Relaxed point defects in Cd5Sn3Ge2N10 (I-4)

Each is one defect in a periodic cell, named by the atoms that it adds and removes. Nearby atoms may have rearranged, and its site needn't be the most stable one. Unless it was free, the lattice is the bulk crystal's, which may come from another functional.

One interstitial Ge atom (Cd30Ge13N60Sn18, charge +4), loosely relaxed in r2SCAN:
121
Lattice="-11.2063 0 0 0 -11.2063 0 -5.6031 -5.6031 13.8974" pbc="T T T"
Sn -7.938 -10.047 0.014
Sn -3.272 -1.159 0.014
Cd -4.55 -8.932 0.062
Cd -6.656 -2.271 0.064
N -10.81 -7.174 1.077
N -11.604 -4.03 1.076
N -2.626 -8.536 1.23
N -7.107 -6.376 1.187
N -4.099 -4.829 1.187
N -8.58 -2.669 1.23
N -1.715 -11.51 1.304
N -9.494 -10.9 1.306
N -6.456 -9.371 1.275
N -4.751 -1.836 1.277
Ge -11.208 -11.206 2.044
Cd -5.604 -11.206 2.302
Ge -2.364 -9.968 2.337
Ge -6.722 -7.816 2.314
Cd -3.397 -6.659 2.303
Sn -11.207 -5.602 2.326
Cd -7.808 -4.546 2.303
Ge -4.484 -3.391 2.316
Ge -8.844 -1.237 2.337
Cd -9.944 -8.662 2.387
Cd -1.267 -2.543 2.384
N -11.842 -9.883 3.265
N -10.572 -1.322 3.265
N -7.456 -11.993 3.432
N -3.752 -10.418 3.432
N -5.224 -7.432 3.359
N -5.982 -3.773 3.361
N -8.157 -8.155 3.478
N -1.611 -6.018 3.517
N -9.595 -5.185 3.517
N -3.05 -3.049 3.481
Cd -3.368 -12.326 4.592
Cd -7.837 -10.082 4.591
Sn -4.511 -8.884 4.621
Sn -6.693 -2.319 4.621
Sn -8.885 -6.685 4.739
Cd -5.604 -5.603 4.651
Sn -2.319 -4.519 4.741
Cd -12.321 -7.774 4.791
Cd -10.092 -3.428 4.791
Sn -11.207 -11.206 4.871
N -5.181 -12.817 5.779
N -6.024 -9.594 5.777
N -12.767 -11.965 5.876
N -9.644 -10.447 5.876
N -3.001 -8.224 5.858
N -10.42 -7.485 5.863
N -7.413 -5.953 5.941
N -3.792 -5.253 5.94
N -11.99 -3.721 5.865
N -8.204 -2.981 5.856
Ge -12.366 -13.455 6.977
Cd -8.948 -12.351 6.982
Sn -5.604 -11.205 6.97
Cd -13.464 -10.061 6.983
Ge -10.043 -8.957 6.976
Cd -6.703 -7.831 7.017
Ge -3.377 -6.748 6.991
Cd -11.206 -5.604 6.992
Ge -7.83 -4.458 6.989
Cd -4.502 -3.375 7.016
N -10.853 -13.041 7.988
N -11.558 -9.371 7.985
N -13.062 -6.381 8.032
N -9.35 -4.825 8.03
N -13.838 -13.812 8.054
N -3.996 -10.781 8.15
N -8.572 -8.6 8.056
N -4.841 -7.117 8.094
N -6.366 -4.088 8.093
N -7.211 -11.629 8.151
Sn -10.118 -14.521 9.219
Sn -12.293 -7.893 9.216
Cd -8.937 -6.707 9.224
Cd -13.476 -4.499 9.223
Cd -6.735 -13.459 9.344
Sn -14.499 -12.309 9.304
Cd -11.205 -11.205 9.263
Sn -7.913 -10.103 9.308
Cd -4.472 -8.953 9.345
Sn -5.604 -5.602 9.265
N -11.635 -15.212 10.415
N -10.778 -7.201 10.416
N -8.652 -13.81 10.477
N -4.823 -13.038 10.465
N -13.024 -11.573 10.533
N -9.387 -10.839 10.535
N -6.381 -9.374 10.467
N -13.758 -8.604 10.474
N -7.09 -6.347 10.501
N -15.323 -4.861 10.5
Cd -7.927 -15.664 11.481
Ge -15.665 -14.52 11.51
Ge -6.746 -7.893 11.511
Cd -14.484 -6.751 11.475
Cd -12.307 -13.421 11.593
Ge -9.002 -12.341 11.585
Cd -5.603 -11.207 11.56
Ge -13.409 -10.073 11.584
Cd -10.104 -8.991 11.595
Sn -11.208 -5.604 11.617
N -6.013 -14.86 12.537
N -5.191 -7.55 12.538
N -7.48 -11.977 12.629
N -14.931 -10.435 12.628
N -14.214 -14.198 12.653
N -10.459 -12.712 12.712
N -11.954 -9.697 12.713
N -8.198 -8.212 12.653
N -12.833 -6.021 12.835
N -9.586 -5.185 12.837
Cd -5.598 -5.6 13.146
Sn -6.76 -13.465 13.833
Cd -14.533 -12.292 13.793
Cd -7.881 -10.121 13.791
Sn -15.652 -8.95 13.833
Sn -11.207 -11.205 13.895

One interstitial Ge atom (Cd30Ge13N60Sn18, charge +2), loosely relaxed in r2SCAN:
121
Lattice="-11.2063 0 0 0 -11.2063 0 -5.6031 -5.6031 13.8974" pbc="T T T"
Sn -7.887 -10.062 0.035
Sn -3.269 -1.085 0.004
Cd -4.471 -8.94 0.059
N -7.056 -6.353 1.14
N -8.584 -2.559 1.148
N -1.81 -11.526 1.24
N -9.357 -10.839 1.246
N -6.38 -9.308 1.229
N -2.578 -8.561 1.227
N -10.777 -7.168 1.162
N -4.033 -4.834 1.154
N -11.564 -3.987 1.163
N -4.76 -1.837 1.205
Cd -7.488 -4.324 1.901
Cd -5.557 -11.172 2.248
Ge -2.223 -10.045 2.311
Cd -10.137 -9.011 2.27
Ge -6.747 -7.809 2.292
Cd -3.396 -6.711 2.254
Ge -4.306 -3.329 2.252
Cd -1.064 -2.165 2.271
Ge -8.942 -1.123 2.293
Sn -11.242 -5.594 2.386
N -7.423 -11.969 3.339
N -3.726 -10.423 3.378
N -11.968 -9.666 3.435
N -8.262 -8.234 3.354
N -5.257 -7.443 3.358
N -5.747 -3.702 3.35
N -2.847 -2.978 3.376
N -10.427 -1.426 3.412
N -1.684 -6.029 3.521
N -9.993 -5.338 4.043
Ge -8.268 -4.551 4.272
Cd -3.306 -12.311 4.546
Cd -7.862 -10.14 4.547
Sn -6.58 -2.215 4.505
Sn -11.225 -11.152 4.634
Sn -4.495 -8.924 4.569
Cd -5.508 -5.61 4.57
Cd -12.413 -7.861 4.708
Sn -2.335 -4.482 4.692
Sn -9.104 -7.084 4.792
Cd -10.488 -3.1 4.771
N -6.044 -9.604 5.727
N -7.609 -5.831 5.674
N -8.178 -3.107 5.692
N -5.14 -12.792 5.778
N -12.705 -11.944 5.838
N -9.698 -10.47 5.834
N -3.069 -8.243 5.891
N -3.8 -5.231 5.93
N -10.583 -7.602 6.036
N -12.116 -3.751 6.001
Cd -8.985 -12.337 6.896
Ge -12.403 -13.393 7.001
Sn -5.597 -11.185 6.96
Cd -13.454 -10.097 6.951
Ge -10.12 -9.095 7.044
Cd -6.706 -7.883 6.996
Ge -3.405 -6.749 6.97
Cd -11.249 -5.616 6.967
Ge -7.854 -4.472 7.032
Cd -4.483 -3.36 7.004
N -10.83 -13.048 7.975
N -8.581 -8.641 8.026
N -4.911 -7.091 8.047
N -13.113 -6.404 8.046
N -9.367 -4.839 8.021
N -13.866 -13.749 8.089
N -7.232 -11.65 8.106
N -11.605 -9.46 8.096
N -6.365 -4.108 8.051
N -4.017 -10.758 8.178
Sn -10.093 -14.513 9.224
Sn -12.343 -7.911 9.24
Cd -8.951 -6.745 9.214
Cd -13.485 -4.483 9.192
Cd -6.712 -13.458 9.34
Cd -11.205 -11.272 9.342
Sn -7.879 -10.109 9.317
Sn -5.611 -5.597 9.285
Sn -14.541 -12.287 9.361
Cd -4.474 -8.908 9.356
N -11.64 -15.192 10.36
N -10.792 -7.209 10.377
N -8.607 -13.833 10.476
N -4.85 -13.061 10.517
N -9.352 -10.846 10.54
N -6.371 -9.338 10.492
N -13.798 -8.571 10.533
N -7.12 -6.348 10.456
N -15.317 -4.835 10.461
N -13.05 -11.571 10.576
Cd -7.814 -15.678 11.557
Ge -15.677 -14.568 11.574
Cd -12.323 -13.447 11.618
Ge -8.947 -12.354 11.58
Cd -5.591 -11.189 11.59
Ge -13.424 -10.059 11.613
Cd -10.076 -8.969 11.597
Ge -6.737 -7.827 11.552
Cd -14.577 -6.69 11.564
Sn -11.193 -5.583 11.554
N -5.961 -14.952 12.642
N -8.209 -8.184 12.65
N -5.242 -7.437 12.615
N -14.195 -14.205 12.665
N -10.427 -12.736 12.662
N -7.45 -11.976 12.651
N -14.931 -10.427 12.668
N -11.939 -9.695 12.711
N -12.802 -5.977 12.75
N -9.59 -5.159 12.752
Cd -14.549 -12.313 13.833
Sn -11.119 -11.218 13.839
Cd -7.794 -10.071 13.807
Sn -15.676 -8.906 13.829
Sn -6.707 -13.471 13.859
Cd -12.237 -7.789 13.88
Cd -16.788 -5.593 13.861

One interstitial Ge atom (Cd30Ge13N60Sn18, charge +3, atomic moments summing to 0.8 μB), loosely relaxed in r2SCAN:
121
Lattice="-11.2063 0 0 0 -11.2063 0 -5.6031 -5.6031 13.8974" pbc="T T T"
Sn -7.893 -10.066 0.032
Sn -3.295 -1.107 0.024
Cd -4.466 -8.944 0.055
N -10.774 -7.172 1.143
N -7.068 -6.362 1.142
N -9.37 -10.842 1.237
N -6.38 -9.308 1.215
N -2.575 -8.565 1.225
N -4.068 -4.861 1.185
N -11.597 -3.967 1.153
N -8.618 -2.569 1.166
N -4.804 -1.864 1.228
N -1.829 -11.546 1.25
Cd -7.582 -4.357 1.818
Cd -5.562 -11.159 2.235
Ge -2.227 -10.052 2.308
Cd -10.141 -9.01 2.262
Ge -6.738 -7.819 2.286
Cd -3.356 -6.721 2.269
Sn -11.221 -5.58 2.336
Ge -4.387 -3.368 2.263
Cd -1.112 -2.182 2.301
Ge -8.967 -1.115 2.296
N -7.439 -11.945 3.328
N -8.253 -8.241 3.341
N -5.241 -7.456 3.348
N -3.731 -10.431 3.374
N -11.97 -9.668 3.427
N -5.874 -3.733 3.415
N -2.944 -3.007 3.399
N -10.448 -1.434 3.41
N -1.615 -6.011 3.533
N -9.809 -5.286 3.878
Ge -8.107 -4.546 4.317
Cd -3.298 -12.302 4.546
Sn -6.571 -2.126 4.531
Sn -11.229 -11.151 4.628
Cd -7.861 -10.122 4.553
Sn -4.488 -8.936 4.571
Cd -5.437 -5.667 4.603
Cd -12.407 -7.871 4.703
Sn -2.313 -4.481 4.697
Sn -9.08 -7.068 4.759
Cd -10.42 -3.106 4.779
N -8.141 -3.125 5.648
N -6.038 -9.61 5.73
N -7.573 -5.834 5.673
N -5.119 -12.778 5.802
N -12.701 -11.946 5.835
N -9.705 -10.441 5.818
N -3.061 -8.241 5.886
N -3.766 -5.229 5.946
N -10.564 -7.554 6.007
N -12.078 -3.748 5.979
Cd -9.01 -12.265 6.943
Ge -12.391 -13.396 6.99
Sn -5.585 -11.171 6.985
Cd -13.45 -10.097 6.951
Ge -10.117 -9.06 7.025
Cd -6.69 -7.906 7.02
Ge -3.393 -6.757 6.981
Cd -11.255 -5.61 6.992
Ge -7.836 -4.471 7.047
Cd -4.469 -3.361 7.01
N -10.822 -13.049 7.972
N -8.58 -8.63 8.019
N -9.358 -4.829 8.011
N -13.85 -13.751 8.084
N -7.23 -11.643 8.113
N -11.597 -9.439 8.075
N -4.904 -7.091 8.05
N -13.107 -6.406 8.056
N -6.351 -4.1 8.053
N -4.003 -10.751 8.192
Sn -10.086 -14.51 9.227
Sn -12.342 -7.914 9.247
Cd -8.957 -6.741 9.217
Cd -13.484 -4.482 9.198
Cd -11.215 -11.256 9.333
Sn -7.89 -10.099 9.324
Sn -5.613 -5.601 9.29
Cd -6.709 -13.454 9.35
Sn -14.534 -12.293 9.363
Cd -4.474 -8.906 9.375
N -11.631 -15.201 10.356
N -10.79 -7.213 10.381
N -8.602 -13.835 10.481
N -4.846 -13.06 10.519
N -9.364 -10.846 10.537
N -6.38 -9.334 10.495
N -13.795 -8.572 10.542
N -7.13 -6.346 10.455
N -15.319 -4.835 10.455
N -13.047 -11.571 10.579
Cd -7.826 -15.688 11.567
Ge -15.681 -14.572 11.571
Cd -12.322 -13.456 11.608
Ge -8.951 -12.353 11.578
Cd -5.599 -11.189 11.589
Ge -13.431 -10.061 11.62
Cd -10.092 -8.974 11.604
Ge -6.755 -7.824 11.555
Cd -14.585 -6.687 11.557
Sn -11.196 -5.589 11.56
N -5.967 -14.956 12.637
N -5.254 -7.424 12.605
N -14.193 -14.216 12.653
N -10.43 -12.745 12.657
N -7.46 -11.969 12.655
N -14.94 -10.424 12.677
N -11.952 -9.702 12.732
N -8.226 -8.19 12.657
N -12.812 -5.982 12.747
N -9.599 -5.176 12.768
Sn -6.712 -13.473 13.848
Cd -14.553 -12.331 13.805
Sn -11.128 -11.238 13.835
Cd -7.831 -10.075 13.814
Sn -15.707 -8.894 13.815
Cd -12.267 -7.787 13.881
Cd -5.605 -5.594 13.866

One interstitial Sn atom (Cd30Ge12N60Sn19, charge +4), relaxed in r2SCAN:
121
Lattice="-11.2063 0 0 0 -11.2063 0 -5.6031 -5.6031 13.8974" pbc="T T T"
Cd -11.192 -11.118 0.007
Sn -7.875 -10.087 0.038
Sn -3.284 -1.075 0.015
Cd -6.706 -2.264 0.065
N -10.785 -7.179 1.017
N -11.599 -3.946 1.105
N -6.35 -9.35 1.227
N -2.603 -8.532 1.166
N -7.096 -6.364 1.173
N -4.066 -4.821 1.153
N -4.8 -1.832 1.202
N -1.818 -11.528 1.261
N -9.353 -10.783 1.304
N -8.586 -2.573 1.294
Cd -5.528 -11.196 2.236
Cd -10.122 -8.892 2.237
Ge -6.683 -7.827 2.247
Cd -3.353 -6.674 2.238
Sn -11.229 -5.611 2.233
Cd -7.792 -4.49 2.247
Ge -4.42 -3.344 2.249
Ge -2.252 -10.005 2.257
Cd -1.103 -2.199 2.311
Ge -8.986 -1.083 2.327
N -11.982 -9.572 3.345
N -5.23 -7.401 3.332
N -5.939 -3.717 3.289
N -3.721 -10.401 3.367
N -8.167 -8.283 3.423
N -9.557 -5.293 3.382
N -2.963 -2.977 3.372
N -7.485 -11.832 3.481
N -1.595 -5.993 3.483
N -10.404 -1.467 3.507
Cd -3.319 -12.294 4.526
Sn -11.307 -11.089 4.479
Sn -7.824 -10.026 4.503
Sn -4.47 -8.88 4.517
Cd -10.165 -3.533 4.507
Sn -6.635 -2.279 4.542
Cd -5.586 -5.554 4.574
Sn -2.302 -4.46 4.637
Cd -12.35 -7.803 4.694
Sn -8.898 -6.721 4.663
N -9.595 -10.352 5.63
N -6.122 -9.635 5.633
N -5.155 -12.781 5.747
N -8.158 -3.079 5.688
N -12.662 -11.889 5.79
N -3.059 -8.219 5.84
N -10.41 -7.475 5.827
N -7.408 -5.96 5.843
N -11.977 -3.703 5.819
N -3.77 -5.216 5.863
Cd -9.344 -12.542 6.024
Ge -12.354 -13.399 6.87
Sn -5.557 -11.187 6.947
Cd -13.406 -10.041 6.876
Ge -10.006 -8.929 6.922
Cd -6.651 -7.766 6.939
Ge -3.381 -6.716 6.921
Cd -11.225 -5.6 6.88
Ge -7.814 -4.472 6.913
Cd -4.465 -3.368 6.952
N -11.511 -9.35 7.928
N -9.342 -4.848 7.94
N -13.807 -13.743 7.986
N -10.844 -13.066 7.981
N -8.501 -8.577 7.974
N -4.837 -7.092 8.04
N -13.062 -6.368 7.962
N -6.349 -4.092 8.021
N -3.939 -10.725 8.094
N -6.936 -11.463 8.403
Cd -8.888 -12.235 8.535
Cd -13.493 -4.473 9.132
Sn -10.176 -14.674 9.203
Sn -12.292 -7.857 9.168
Cd -8.911 -6.685 9.187
Sn -5.584 -5.591 9.243
Sn -14.497 -12.283 9.281
Cd -11.342 -11.083 9.306
Cd -4.404 -8.901 9.323
Cd -6.534 -13.569 9.41
Sn -7.736 -9.824 9.419
N -10.752 -7.189 10.336
N -11.694 -15.234 10.395
N -8.664 -13.765 10.375
N -9.31 -10.807 10.433
N -7.085 -6.315 10.444
N -15.287 -4.826 10.421
N -4.741 -13.033 10.538
N -13.727 -8.544 10.474
N -13.059 -11.547 10.555
N -6.231 -9.218 10.606
Cd -7.831 -15.665 11.511
Cd -14.555 -6.682 11.525
Ge -15.623 -14.578 11.562
Cd -12.319 -13.426 11.595
Ge -8.975 -12.304 11.58
Cd -5.542 -11.168 11.59
Ge -13.409 -10.015 11.595
Cd -10.078 -8.935 11.598
Ge -6.673 -7.717 11.627
Sn -11.216 -5.631 11.587
N -5.964 -14.948 12.565
N -7.453 -11.943 12.593
N -8.196 -8.14 12.638
N -14.159 -14.227 12.669
N -10.454 -12.671 12.65
N -14.901 -10.356 12.674
N -11.918 -9.677 12.684
N -5.181 -7.333 12.682
N -9.585 -5.151 12.731
N -12.809 -6.036 12.792
Sn -6.733 -13.475 13.774
Cd -14.522 -12.293 13.766
Cd -7.831 -10.044 13.785
Cd -10.092 -14.518 13.896
Sn -11.186 -11.184 13.88
Sn -15.649 -8.847 13.863

One interstitial Sn atom (Cd30Ge12N60Sn19, charge +2), loosely relaxed in r2SCAN:
121
Lattice="-11.2063 0 0 0 -11.2063 0 -5.6031 -5.6031 13.8974" pbc="T T T"
Cd -4.488 -8.946 0.027
Sn -3.368 -1.094 0.001
Cd -6.728 -2.281 0.091
N -10.8 -7.333 0.97
N -9.347 -10.756 1.145
N -7.061 -6.455 1.098
N -1.887 -11.483 1.186
N -6.357 -9.367 1.216
N -2.605 -8.555 1.21
N -4.099 -4.855 1.192
N -4.838 -1.866 1.245
N -11.467 -3.965 1.365
N -8.78 -2.667 1.437
Sn -11.337 -5.896 2.245
Cd -7.594 -4.685 2.237
Ge -8.909 -12.116 2.269
Cd -5.565 -11.182 2.302
Ge -2.25 -10.022 2.313
Cd -10.104 -8.995 2.341
Ge -6.734 -7.877 2.283
Cd -3.438 -6.739 2.275
Ge -4.477 -3.383 2.29
Cd -1.4 -2.062 2.308
Sn -10.134 -3.35 3.032
N -10.484 -12.501 3.283
N -9.586 -5.374 3.293
N -7.443 -11.925 3.379
N -3.729 -10.417 3.393
N -11.973 -9.684 3.423
N -8.237 -8.2 3.368
N -5.27 -7.449 3.365
N -5.962 -3.764 3.372
N -3.027 -3.034 3.427
N -1.668 -6.085 3.535
Cd -3.391 -12.305 4.583
Cd -7.864 -10.055 4.59
Sn -4.5 -8.917 4.588
Cd -5.589 -5.622 4.645
Sn -6.718 -2.262 4.556
Sn -11.257 -11.162 4.669
Sn -8.897 -6.758 4.688
Sn -2.327 -4.515 4.678
Cd -12.362 -7.907 4.751
Cd -10.107 -3.406 5.745
N -5.203 -12.813 5.758
N -12.755 -11.96 5.827
N -9.718 -10.44 5.819
N -6.029 -9.606 5.757
N -3.051 -8.238 5.882
N -10.435 -7.478 5.859
N -7.43 -5.969 5.891
N -3.79 -5.251 5.917
N -12.155 -3.787 6.017
N -8.063 -2.942 5.957
Cd -13.475 -10.092 6.945
Ge -10.077 -8.979 6.948
Ge -12.465 -13.396 6.994
Cd -8.932 -12.188 6.986
Sn -5.604 -11.202 6.961
Cd -6.711 -7.848 6.986
Ge -3.414 -6.761 6.974
Cd -11.292 -5.758 7.039
Ge -7.728 -4.496 7.003
Cd -4.507 -3.375 6.981
N -10.848 -13.074 7.925
N -9.359 -4.782 7.933
N -11.587 -9.384 7.979
N -8.588 -8.618 8.022
N -13.902 -13.76 8.09
N -4.877 -7.13 8.078
N -13.135 -6.423 8.073
N -6.315 -4.129 8.127
N -7.189 -11.601 8.19
N -4.013 -10.772 8.168
Sn -10.095 -14.516 9.217
Cd -11.209 -11.217 9.242
Sn -12.353 -7.941 9.234
Cd -8.963 -6.709 9.162
Cd -13.496 -4.485 9.178
Cd -6.72 -13.471 9.33
Sn -7.896 -10.057 9.333
Sn -5.589 -5.645 9.303
Sn -14.557 -12.291 9.361
Cd -4.497 -8.943 9.354
N -11.642 -15.223 10.347
N -10.789 -7.231 10.353
N -7.138 -6.382 10.448
N -8.624 -13.82 10.474
N -4.855 -13.068 10.524
N -13.032 -11.553 10.532
N -9.393 -10.828 10.519
N -6.385 -9.341 10.534
N -13.808 -8.587 10.532
N -15.294 -4.872 10.465
Cd -7.868 -15.721 11.494
Ge -15.677 -14.595 11.54
Sn -11.237 -5.629 11.541
Cd -12.302 -13.434 11.553
Ge -8.981 -12.33 11.559
Cd -5.626 -11.216 11.576
Ge -13.428 -10.07 11.599
Cd -10.105 -8.974 11.607
Ge -6.766 -7.832 11.571
Cd -14.581 -6.709 11.554
N -5.994 -15.021 12.546
N -14.17 -14.217 12.588
N -10.445 -12.727 12.65
N -5.261 -7.431 12.635
N -7.49 -11.958 12.661
N -14.943 -10.45 12.661
N -11.976 -9.695 12.736
N -8.224 -8.204 12.7
N -9.634 -5.178 12.723
N -12.812 -6.068 12.795
Sn -6.783 -13.568 13.743
Cd -14.535 -12.356 13.784
Sn -11.165 -11.235 13.843
Sn -15.703 -8.926 13.777
Cd -5.618 -16.791 13.866
Sn -13.445 -15.642 13.859
Cd -7.861 -10.08 13.854

One interstitial Sn atom (Cd30Ge12N60Sn19, charge +3, atomic moments summing to 0.7 μB), loosely relaxed in r2SCAN:
121
Lattice="-11.2063 0 0 0 -11.2063 0 -5.6031 -5.6031 13.8974" pbc="T T T"
Cd -4.488 -8.947 0.031
Sn -3.37 -1.093 0
Cd -6.722 -2.28 0.087
N -10.799 -7.325 0.975
N -7.064 -6.455 1.096
N -1.884 -11.486 1.184
N -9.353 -10.755 1.152
N -6.361 -9.365 1.221
N -2.601 -8.557 1.214
N -4.1 -4.857 1.193
N -4.837 -1.866 1.248
N -11.459 -3.956 1.376
N -8.769 -2.665 1.428
Sn -11.341 -5.891 2.246
Cd -7.58 -4.689 2.236
Ge -8.904 -12.118 2.266
Cd -5.563 -11.18 2.301
Ge -2.247 -10.028 2.314
Cd -10.105 -8.991 2.343
Ge -6.735 -7.873 2.284
Cd -3.441 -6.742 2.271
Ge -4.478 -3.385 2.29
Cd -1.416 -2.07 2.298
Sn -10.111 -3.345 3.015
N -10.485 -12.522 3.284
N -9.593 -5.352 3.306
N -7.445 -11.92 3.382
N -3.727 -10.418 3.394
N -11.965 -9.697 3.421
N -8.245 -8.182 3.368
N -5.271 -7.447 3.367
N -5.962 -3.762 3.375
N -3.028 -3.039 3.429
N -1.668 -6.089 3.535
Cd -3.393 -12.306 4.583
Cd -7.866 -10.046 4.589
Sn -4.5 -8.917 4.588
Cd -5.587 -5.622 4.648
Sn -6.717 -2.257 4.557
Sn -11.26 -11.171 4.675
Sn -8.896 -6.75 4.699
Sn -2.332 -4.522 4.678
Cd -12.361 -7.916 4.75
N -5.204 -12.813 5.759
N -12.758 -11.963 5.828
N -9.717 -10.443 5.813
N -6.031 -9.605 5.753
Cd -10.108 -3.399 5.755
N -3.049 -8.238 5.88
N -10.436 -7.478 5.856
N -7.426 -5.968 5.893
N -3.79 -5.251 5.92
N -8.069 -2.946 5.946
N -12.149 -3.784 6
Cd -13.476 -10.092 6.947
Ge -10.078 -8.981 6.945
Ge -12.465 -13.399 6.992
Cd -8.93 -12.186 6.99
Sn -5.605 -11.2 6.96
Cd -6.709 -7.851 6.99
Ge -3.412 -6.763 6.976
Cd -11.292 -5.758 7.039
Ge -7.731 -4.496 7.003
Cd -4.508 -3.375 6.982
N -10.847 -13.078 7.922
N -9.361 -4.782 7.935
N -11.586 -9.386 7.978
N -8.589 -8.619 8.019
N -13.901 -13.764 8.087
N -4.876 -7.129 8.079
N -13.132 -6.423 8.072
N -6.318 -4.125 8.125
N -7.188 -11.6 8.19
N -4.013 -10.774 8.167
Sn -10.095 -14.517 9.22
Cd -11.208 -11.219 9.242
Sn -12.352 -7.942 9.235
Cd -8.964 -6.711 9.162
Cd -13.497 -4.487 9.18
Cd -6.719 -13.469 9.333
Sn -7.898 -10.057 9.333
Sn -5.591 -5.643 9.3
Sn -14.555 -12.293 9.359
Cd -4.497 -8.944 9.354
N -11.644 -15.224 10.348
N -10.789 -7.23 10.355
N -7.138 -6.38 10.449
N -8.623 -13.82 10.476
N -4.853 -13.068 10.523
N -13.033 -11.555 10.533
N -9.393 -10.829 10.52
N -6.385 -9.34 10.533
N -13.809 -8.588 10.531
N -15.297 -4.871 10.465
Cd -7.868 -15.72 11.495
Ge -15.678 -14.595 11.541
Cd -14.58 -6.708 11.549
Sn -11.238 -5.629 11.544
Cd -12.302 -13.435 11.552
Ge -8.982 -12.331 11.562
Cd -5.626 -11.218 11.57
Ge -13.428 -10.07 11.599
Cd -10.106 -8.975 11.604
Ge -6.767 -7.832 11.569
N -5.994 -15.017 12.55
N -14.171 -14.218 12.591
N -5.26 -7.43 12.635
N -10.445 -12.73 12.653
N -7.488 -11.957 12.663
N -14.945 -10.449 12.663
N -11.976 -9.695 12.735
N -8.223 -8.203 12.701
N -9.635 -5.176 12.726
N -12.815 -6.065 12.797
Sn -6.783 -13.567 13.746
Cd -14.535 -12.357 13.777
Sn -11.165 -11.235 13.84
Cd -7.872 -10.08 13.844
Sn -15.701 -8.923 13.773
Cd -5.619 -16.79 13.861
Sn -13.448 -15.642 13.864

N in place of one Cd atom (Cd29Ge12N61Sn18, charge +1), loosely relaxed in r2SCAN:
120
Lattice="-11.2063 0 0 0 -11.2063 0 -5.6031 -5.6031 13.8974" pbc="T T T"
Sn -5.569 -5.61 0.007
Cd -0.001 -0.008 -0.001
Sn -7.902 -10.095 0.052
Cd -4.474 -8.95 0.089
Cd -6.689 -2.266 0.108
Sn -3.299 -1.135 0.071
N -10.788 -7.242 1.094
N -11.629 -4.004 1.095
N -6.378 -9.346 1.233
N -7.087 -6.376 1.169
N -4.052 -4.889 1.221
N -8.618 -2.636 1.236
N -1.82 -11.581 1.284
N -9.385 -10.837 1.27
N -2.574 -8.603 1.259
N -4.772 -1.91 1.3
Cd -7.769 -4.519 2.243
Cd -5.58 -11.201 2.296
Ge -6.746 -7.839 2.302
Cd -3.343 -6.746 2.324
Sn -11.208 -5.628 2.27
Cd -1.121 -2.254 2.328
Ge -8.964 -1.13 2.297
Ge -2.214 -10.088 2.358
Cd -10.12 -8.982 2.375
Ge -4.395 -3.43 2.351
N -7.452 -11.975 3.358
N -3.729 -10.464 3.409
N -8.232 -8.184 3.382
N -5.238 -7.45 3.366
N -9.565 -5.236 3.419
N -5.924 -3.792 3.377
N -10.459 -1.5 3.397
N -11.969 -9.719 3.488
N -1.549 -6.061 3.55
N -2.897 -3.086 3.494
Cd -9.871 -3.329 4.402
Cd -7.892 -10.085 4.538
Sn -6.654 -2.259 4.536
Cd -3.327 -12.356 4.576
Sn -11.192 -11.234 4.644
Sn -4.493 -8.94 4.582
Cd -5.588 -5.63 4.637
Sn -8.998 -6.754 4.685
Cd -12.301 -7.864 4.839
Sn -2.201 -4.581 4.772
N -6.044 -9.631 5.729
N -5.161 -12.828 5.781
N -12.675 -12.079 5.823
N -9.679 -10.542 5.839
N -8.156 -2.932 5.784
N -3.053 -8.249 5.876
N -10.403 -7.568 5.865
N -7.486 -5.977 5.861
N -3.75 -5.231 5.948
N -11.769 -3.868 6.318
N -10.615 -4.507 6.461
Ge -7.85 -4.446 6.807
Cd -8.954 -12.339 6.936
Cd -13.431 -10.123 6.915
Ge -10.062 -9.032 6.905
Cd -6.759 -7.865 6.93
Sn -5.597 -11.203 6.958
Ge -3.407 -6.779 6.996
Cd -4.537 -3.39 7.004
Ge -12.325 -13.332 7.135
N -9.812 -4.429 7.506
N -11.574 -9.382 7.971
N -8.578 -8.685 8.017
N -4.945 -7.129 8.029
N -13.153 -6.387 8.026
N -13.851 -13.784 8.081
N -10.841 -12.867 8.118
N -6.55 -4.139 8.093
N -7.194 -11.651 8.16
N -3.986 -10.781 8.152
Sn -12.332 -7.851 9.132
Cd -13.469 -4.541 9.14
Cd -8.963 -6.889 9.237
Sn -5.66 -5.632 9.239
Sn -10.217 -14.412 9.285
Cd -6.737 -13.479 9.35
Sn -7.873 -10.118 9.329
Cd -4.46 -8.923 9.34
Sn -14.541 -12.307 9.358
Cd -11.227 -11.065 9.382
N -10.803 -7.183 10.349
N -11.688 -15.204 10.42
N -7.168 -6.373 10.436
N -15.356 -4.855 10.409
N -8.649 -13.868 10.486
N -4.856 -13.083 10.514
N -6.363 -9.344 10.507
N -13.751 -8.578 10.49
N -13.056 -11.571 10.578
N -9.346 -10.837 10.572
Cd -14.578 -6.71 11.509
Cd -7.863 -15.728 11.567
Ge -15.699 -14.611 11.554
Ge -8.985 -12.361 11.6
Cd -5.6 -11.208 11.603
Ge -13.429 -10.046 11.61
Cd -10.113 -8.957 11.622
Ge -6.754 -7.844 11.567
Sn -11.223 -5.61 11.6
Cd -12.359 -13.428 11.662
N -5.995 -15.008 12.608
N -7.469 -12.02 12.647
N -5.247 -7.427 12.603
N -14.219 -14.257 12.656
N -10.454 -12.729 12.7
N -14.938 -10.426 12.666
N -11.941 -9.7 12.721
N -8.236 -8.194 12.663
N -12.827 -6.049 12.791
N -9.617 -5.206 12.804
Sn -6.729 -13.535 13.842
Cd -14.545 -12.339 13.82
Cd -7.86 -10.109 13.8
Sn -15.689 -8.903 13.835
